Relaxed crystal structures

CoReF6 (R-3), relaxed in r2SCAN:
{"group": "R-3", "cell": {"a": 5.081, "c": 13.792}, "sites": [["Co", "3a", 0, 0, 0], ["Re", "3b", 0, 0, 0.5], ["F", "18f", 0.0071, 0.3653, 0.2488]]}

LiCoCrF6 (P42nm), relaxed in r2SCAN:
{"group": "P4_2nm", "cell": {"a": 4.613, "c": 9.115}, "sites": [["Li", "2a", 0, 0, 0], ["Co", "2a", 0, 0, 0.3294], ["Cr", "2a", 0, 0, 0.6653], ["F", "4c", 0.3065, 0.3065, 0.0073], ["F", "4c", 0.307, 0.307, 0.3245], ["F", "4c", 0.2932, 0.2932, 0.6626]]}

CoMnF6 (R-3), relaxed in r2SCAN:
{"group": "R-3", "cell": {"a": 4.908, "c": 13.222}, "sites": [["Co", "3a", 0, 0, 0], ["Mn", "3b", 0, 0, 0.5], ["F", "18f", 0.0171, 0.3762, 0.2462]]}

KCoCrF6 (F-43m), relaxed in r2SCAN:
{"group": "F-43m", "cell": {"a": 7.882}, "sites": [["K", "4a", 0, 0, 0], ["Co", "4c", 0.25, 0.25, 0.25], ["Cr", "4d", 0.75, 0.75, 0.75], ["F", "24g", 0.5068, 0.25, 0.25]]}

Cs2CoF6 (I4/mmm), relaxed in r2SCAN:
{"group": "I4/mmm", "cell": {"a": 6.215, "c": 9.126}, "sites": [["Co", "2a", 0, 0, 0], ["Cs", "4d", 0, 0.5, 0.25], ["F", "8h", 0.2019, 0.2019, 0], ["F", "4e", 0, 0, 0.1991]]}

CoPdF6 (R-3), relaxed in r2SCAN:
{"group": "R-3", "cell": {"a": 4.964, "c": 13.542}, "sites": [["Co", "3a", 0, 0, 0], ["Pd", "3b", 0, 0, 0.5], ["F", "18f", -0.0021, 0.3582, 0.2497]]}
